Relaxed surfaces of Sr2BaAs (R-3m)

Miller indices refer to the conventional cell with roughly a = 4.5 Å, c = 31.7 Å. A slab's termination, or an adsorbate's site, needn't be the most stable one. Unless it was free, the lattice is the bulk crystal's, which may come from another functional.

A (0001) slab (1 As, 1 Ba and 2 Sr atoms, net moment 0.4 μB), relaxed in r2SCAN+rVV10 with the first atom held:
4
Lattice="4.5535 0 0 -2.2767 3.9434 0 0 0 22.9323" pbc="T T F"
Sr 0 2.629 11.863
Ba 0 0 8.03
As 2.277 1.314 13.577
Sr 0 0 15.051
